Relaxed structures: Fm-3m CaF2(111) on P42/mnm MgSb2O6(001)

5 cells of CaF2(111) on 3 of MgSb2O6(001), with [1-21] along [110]; the film is strained by +2.8% and −1.1% in the plane and −0.7% along its normal. The learned potential PET-MAD placed the film on the substrate, for up to three pairs of terminations. DFT then relaxed up to 6 Å on each side of the interface, with the rest of the substrate held and the rest of the film rigid, and the same atoms of each slab alone.

The interface (30 Ca, 60 F, 12 Mg, 72 O and 24 Sb atoms), relaxed in r2SCAN+rVV10:
198
Lattice="4.6503 4.6503 0 -9.3006 4.6503 0 0 0 50.4" pbc="T T F"
O -5.927 3.37 6.968
O -1.277 3.37 6.968
O -8.02 5.928 6.971
O -3.37 5.928 6.971
O 1.28 5.928 6.971
O -5.927 8.02 6.968
Sb 0 0 7.407
Sb -4.65 4.65 7.407
Sb 0 4.65 7.407
Mg -2.326 2.324 8.582
Mg 2.325 2.324 8.582
Mg -2.326 6.974 8.582
O -0.915 0.913 8.883
O -3.736 3.735 8.883
O 0.914 3.735 8.883
O -5.565 5.564 8.883
O -0.915 5.564 8.883
O -3.736 8.385 8.883
O 1.405 1.403 10.38
O -6.056 3.246 10.379
O -1.405 3.246 10.379
O 3.245 3.246 10.379
Sb -4.649 4.649 10.419
Sb 0.001 4.649 10.419
O -3.246 6.054 10.38
O 1.405 6.054 10.38
Sb -4.649 9.299 10.419
O -0.921 0.924 11.884
Sb -2.325 2.325 11.878
Sb 2.326 2.325 11.878
O -3.727 3.727 11.885
O 0.923 3.727 11.885
O -5.572 5.574 11.884
O -0.921 5.574 11.884
Sb -2.325 6.975 11.878
O -3.727 8.378 11.885
Mg 0 0 13.447
O 1.437 1.437 13.447
O -6.087 3.213 13.447
O -1.437 3.213 13.447
O 3.213 3.213 13.447
Mg -4.65 4.65 13.447
Mg 0 4.65 13.447
O -3.213 6.087 13.447
O 1.437 6.087 13.447
O -0.921 0.921 15.033
Sb -2.325 2.325 14.998
Sb 2.325 2.325 14.998
O -3.729 3.729 15.033
O 0.921 3.729 15.033
O -5.571 5.571 15.033
O -0.921 5.571 15.033
Sb -2.325 6.975 14.998
O -3.729 8.38 15.033
Sb 0 0 16.524
O 1.404 1.404 16.489
O -6.055 3.246 16.489
O -1.404 3.246 16.489
O 3.246 3.246 16.489
Sb -4.65 4.65 16.524
Sb 0 4.65 16.524
O -3.246 6.055 16.489
O 1.404 6.055 16.489
O -0.888 0.888 18.074
Mg -2.325 2.325 18.074
Mg 2.325 2.325 18.074
O -3.762 3.762 18.074
O 0.888 3.762 18.074
O -5.539 5.539 18.074
O -0.888 5.539 18.074
Mg -2.325 6.975 18.074
O -3.762 8.412 18.074
O 1.379 1.411 19.626
O 3.236 3.26 19.632
Sb -4.646 4.64 19.626
Sb 4.641 4.65 19.633
Sb 0 4.659 19.647
O -6.037 3.23 19.656
O -1.408 3.263 19.654
O -3.236 6.034 19.654
O 1.397 6.066 19.654
O -0.919 0.933 21.13
Sb -2.325 2.337 21.117
Sb 2.292 2.339 21.083
O 0.925 3.752 21.14
O -5.595 5.591 21.071
Sb -2.316 6.955 21.137
O -3.712 8.37 21.099
O -3.732 3.734 21.153
O -0.908 5.565 21.159
O -7.844 6.089 22.64
O -6.018 7.872 22.587
O -1.365 3.207 22.681
O -6.106 3.254 22.663
Mg -4.802 4.775 22.739
O -3.232 6.041 22.671
O 1.446 6.097 22.703
Mg -4.505 9.207 22.835
Mg -0.029 4.719 22.993
Sb -2.021 2.08 24.122
Sb -6.843 7.005 24.105
Sb -2.35 6.977 24.206
O -0.927 0.624 24.409
O -5.709 5.548 24.411
O -3.721 8.238 24.438
O -0.921 5.792 24.466
O 1.025 3.465 24.58
O -2.871 3.151 25.33
F -3.228 5.806 25.636
F -6.263 3.351 25.908
F -6.09 7.517 26.007
F -0.37 1.879 26.646
Ca -4.39 9.006 26.706
Ca -5.16 5.267 26.834
F 0.703 5.492 26.751
Ca 1.148 3.394 27.083
Ca -1.347 6.122 27.109
Ca -2.435 2.28 27.394
F -7.306 5.699 27.505
F -3.738 6.953 27.763
F -4.478 3.275 27.859
F -1.147 4.049 27.939
F 2.896 4.729 27.9
F -5.279 5.305 29.319
F 1.195 3.301 29.368
F -1.52 6.254 29.378
F -4.291 9 29.399
F -2.481 2.377 29.609
Ca -7.419 5.836 30.128
Ca -3.722 6.848 30.106
Ca -4.652 3.138 30.194
Ca -0.926 4.002 30.231
Ca 2.844 4.865 30.206
F -6.786 3.722 30.946
F -3.087 4.68 30.92
F -5.876 7.406 30.938
F -0.274 1.824 30.967
F 0.611 5.517 30.952
F -4.665 3.05 32.507
F -0.945 3.981 32.507
F 2.776 4.911 32.507
F -7.455 5.841 32.507
F -3.735 6.771 32.507
Ca -0.316 1.818 33.278
Ca -6.826 3.679 33.278
Ca -3.106 4.609 33.278
Ca 0.614 5.539 33.278
Ca -5.896 7.399 33.278
F -2.478 2.446 34.049
F 1.243 3.376 34.049
F -5.268 5.236 34.049
F -1.547 6.166 34.049
F -4.338 8.956 34.049
F -0.325 1.81 35.617
F -6.835 3.67 35.617
F -3.115 4.601 35.617
F 0.605 5.531 35.617
F -5.905 7.391 35.617
Ca -2.486 2.438 36.388
Ca 1.234 3.369 36.388
Ca -5.276 5.229 36.388
Ca -1.556 6.159 36.388
Ca -4.346 8.949 36.388
F -4.648 3.066 37.159
F -0.927 3.996 37.159
F 2.793 4.926 37.159
F -7.438 5.856 37.159
F -3.717 6.786 37.159
F -2.511 2.412 38.729
F 1.209 3.342 38.729
F -5.301 5.202 38.729
F -1.581 6.132 38.729
F -4.371 8.922 38.729
Ca -4.679 3.038 39.504
Ca -0.959 3.968 39.504
Ca 2.761 4.898 39.504
Ca -7.47 5.828 39.504
Ca -3.749 6.758 39.504
F -0.33 1.8 40.274
F -6.841 3.66 40.274
F -3.121 4.59 40.274
F 0.6 5.52 40.274
F -5.911 7.381 40.274
F -4.698 3.012 41.819
F -0.977 3.942 41.819
F 2.743 4.872 41.819
F -7.488 5.802 41.819
F -3.768 6.732 41.819
Ca -0.352 1.777 42.596
Ca -6.862 3.637 42.596
Ca -3.142 4.567 42.596
Ca 0.578 5.497 42.596
Ca -5.932 7.357 42.596
F -2.525 2.393 43.393
F 1.195 3.323 43.393
F -5.315 5.184 43.393
F -1.595 6.114 43.393
F -4.385 8.904 43.393

The strained slab of Fm-3m CaF2(111) alone (30 Ca and 60 F atoms), relaxed in r2SCAN+rVV10:
90
Lattice="4.6503 4.6503 0 -9.3006 4.6503 0 0 0 30.24" pbc="T T F"
F -0.277 1.875 6.56
F -6.787 3.735 6.56
F -3.067 4.665 6.56
F 0.653 5.595 6.56
F -5.857 7.455 6.56
Ca -2.453 2.49 7.356
Ca 1.267 3.421 7.356
Ca -5.243 5.281 7.356
Ca -1.523 6.211 7.356
Ca -4.313 9.001 7.356
F -4.614 3.117 8.133
F -0.894 4.047 8.133
F 2.826 4.977 8.133
F -7.405 5.907 8.133
F -3.684 6.837 8.133
F -2.478 2.466 9.677
F 1.242 3.396 9.677
F -5.268 5.257 9.677
F -1.548 6.187 9.677
F -4.338 8.977 9.677
Ca -4.645 3.091 10.45
Ca -0.924 4.021 10.45
Ca 2.796 4.951 10.45
Ca -7.435 5.881 10.45
Ca -3.715 6.811 10.45
F -0.299 1.855 11.223
F -6.809 3.716 11.223
F -3.089 4.646 11.223
F 0.631 5.576 11.223
F -5.879 7.436 11.223
F -4.675 3.063 12.794
F -0.954 3.993 12.794
F 2.766 4.923 12.794
F -7.465 5.853 12.794
F -3.745 6.783 12.794
Ca -0.326 1.831 13.565
Ca -6.836 3.691 13.565
Ca -3.116 4.621 13.565
Ca 0.605 5.551 13.565
Ca -5.906 7.411 13.565
F -2.487 2.458 14.336
F 1.233 3.388 14.336
F -5.277 5.248 14.336
F -1.557 6.178 14.336
F -4.347 8.968 14.336
F -0.334 1.823 15.904
F -6.845 3.683 15.904
F -3.124 4.613 15.904
F 0.596 5.543 15.904
F -5.915 7.403 15.904
Ca -2.496 2.451 16.675
Ca 1.225 3.381 16.675
Ca -5.286 5.241 16.675
Ca -1.566 6.171 16.675
Ca -4.356 8.961 16.675
F -4.657 3.078 17.445
F -0.937 4.008 17.445
F 2.783 4.938 17.445
F -7.447 5.868 17.445
F -3.727 6.798 17.445
F -2.521 2.424 19.016
F 1.2 3.354 19.016
F -5.311 5.214 19.016
F -1.591 6.144 19.016
F -4.381 8.934 19.016
Ca -4.689 3.05 19.79
Ca -0.969 3.98 19.79
Ca 2.751 4.91 19.79
Ca -7.479 5.84 19.79
Ca -3.759 6.77 19.79
F -0.34 1.813 20.561
F -6.85 3.673 20.561
F -3.13 4.603 20.561
F 0.59 5.533 20.561
F -5.92 7.393 20.561
F -4.707 3.024 22.106
F -0.987 3.954 22.106
F 2.733 4.884 22.106
F -7.498 5.814 22.106
F -3.777 6.745 22.106
Ca -0.361 1.789 22.883
Ca -6.872 3.649 22.883
Ca -3.152 4.579 22.883
Ca 0.569 5.509 22.883
Ca -5.942 7.369 22.883
F -2.535 2.406 23.68
F 1.186 3.336 23.68
F -5.325 5.196 23.68
F -1.605 6.126 23.68
F -4.395 8.916 23.68
